Relaxed point defects in Ni5Ge2 (P63cm)

Each is one defect in a periodic cell, named by the atoms that it adds and removes. Nearby atoms may have rearranged, and its site needn't be the most stable one. Unless it was free, the lattice is the bulk crystal's, which may come from another functional.

One interstitial P atom (Ge36Ni90P), relaxed in r2SCAN with the lattice free:
127
Lattice="-10.1196 -5.8481 0.0116 10.117 -5.8435 -0.0161 -0.0167 0.0048 12.3141" pbc="T T T"
Ni -3.389 -5.864 0.035
Ni 3.372 -5.876 0.032
Ni -0.016 -0.041 0.018
Ni -3.378 -1.972 0.099
Ge 1.096 -9.793 0.91
Ge 4.39 -7.873 0.879
Ge -2.268 -7.802 0.932
Ge -5.618 -5.896 0.924
Ge 1.139 -5.88 0.92
Ge 7.876 -5.743 0.875
Ge -2.176 -3.993 0.877
Ge 4.453 -3.919 0.921
Ge 1.132 -1.95 0.915
Ni -0.006 -7.818 1.812
Ni -6.755 -3.942 1.839
Ni -0.001 -3.915 1.821
Ni 6.714 -3.911 1.838
Ni 3.364 -1.97 1.807
Ni 5.2 -5.964 2.082
Ni -4.235 -4.218 2.095
Ni -1.014 -1.577 2.078
Ni -0.939 -10.1 2.178
Ni -4.31 -7.467 2.172
Ni 2.449 -7.471 2.17
Ni -8.28 -5.877 2.165
Ni -1.54 -5.875 2.177
Ni 2.439 -4.267 2.157
Ge -3.377 -1.968 2.457
Ni 1.239 -9.551 3.316
Ni -2.133 -8.031 3.337
Ni -5.867 -5.86 3.323
Ni 0.865 -5.874 3.321
Ni 4.614 -3.717 3.311
Ni 1.216 -2.189 3.305
Ni 4.628 -8.016 3.435
Ni 7.624 -5.861 3.394
Ni -2.15 -3.723 3.403
Ge -3.392 -5.855 3.688
Ge 3.371 -5.873 3.677
Ge -0.018 -0.023 3.671
Ge 0.002 -7.82 4.348
Ge 3.357 -1.974 4.325
Ge -6.757 -3.93 4.351
Ge -0.003 -3.934 4.351
Ge 6.73 -3.895 4.362
Ni -1.022 -9.882 4.712
Ni 2.313 -7.67 4.705
Ni -4.45 -7.644 4.7
Ni -8.049 -5.892 4.676
Ni -1.31 -5.917 4.706
Ni 5.443 -5.873 4.683
Ni -4.375 -4.058 4.749
Ni 2.331 -4.067 4.676
Ni -1.064 -1.817 4.669
Ge -3.379 -1.959 5.092
Ni 1.287 -9.592 5.903
Ni -2.194 -8.042 5.931
Ni -5.892 -5.766 5.917
Ni 0.873 -5.836 5.906
Ni 4.592 -3.707 5.891
Ni 1.239 -2.183 5.893
Ni 7.588 -5.696 5.951
Ni -1.922 -3.782 5.95
Ni 4.502 -8.255 6.052
Ni 3.365 -5.897 6.182
Ni -3.404 -5.823 6.248
Ni -0.023 -0.015 6.172
Ge -1.133 -9.8 7.1
Ge -4.49 -7.813 7.065
Ge 2.219 -7.795 7.085
Ge -7.932 -5.874 7.059
Ge -1.152 -5.902 7.089
Ge 5.542 -5.8 7.081
P -4.572 -4.098 7.097
Ge 2.227 -3.964 7.055
Ge -1.055 -1.933 7.07
Ni -3.476 -2.107 7.572
Ni -6.733 -3.926 7.897
Ni 3.358 -1.967 7.873
Ni -0.032 -7.833 7.988
Ni -0.036 -3.941 7.96
Ni 6.731 -3.906 7.976
Ni 0.908 -10.106 8.314
Ni -2.474 -7.457 8.339
Ni 4.28 -7.414 8.338
Ni -5.2 -5.889 8.294
Ni 1.495 -5.887 8.325
Ni 8.152 -5.95 8.33
Ni -2.578 -4.32 8.265
Ni 4.247 -4.229 8.319
Ni 0.943 -1.634 8.32
Ni -7.625 -5.845 9.45
Ni -4.721 -3.728 9.398
Ni -1.198 -2.231 9.447
Ni -1.286 -9.587 9.485
Ni -4.644 -8.047 9.471
Ni 2.11 -8.049 9.478
Ni -0.916 -5.854 9.492
Ni 5.805 -5.76 9.48
Ni 2.067 -3.709 9.454
Ge -0.045 -0.031 9.819
Ge -3.394 -5.871 9.88
Ge 3.339 -5.86 9.859
Ge -3.399 -1.955 10.025
Ge 3.338 -1.966 10.401
Ge -3.381 -9.737 10.537
Ge -0.027 -7.832 10.484
Ge -0.023 -3.953 10.518
Ge -6.787 -3.916 10.508
Ni 0.998 -9.923 10.836
Ni 4.507 -7.628 10.844
Ni 7.986 -5.985 10.848
Ni -5.493 -5.95 10.826
Ni -2.465 -3.976 10.835
Ni 4.309 -4.004 10.836
Ni 1.084 -1.791 10.821
Ni -2.332 -7.662 10.863
Ni 1.262 -5.909 10.852
Ni 5.815 -5.541 12.016
Ni -4.9 -3.885 12.002
Ni 2.024 -3.753 12.05
Ni -0.987 -2.329 12.007
Ni -1.25 -9.545 12.064
Ni -4.586 -8.057 12.068
Ni 2.116 -8.046 12.052
Ni -0.91 -5.857 12.064
Ni -7.656 -5.822 12.057
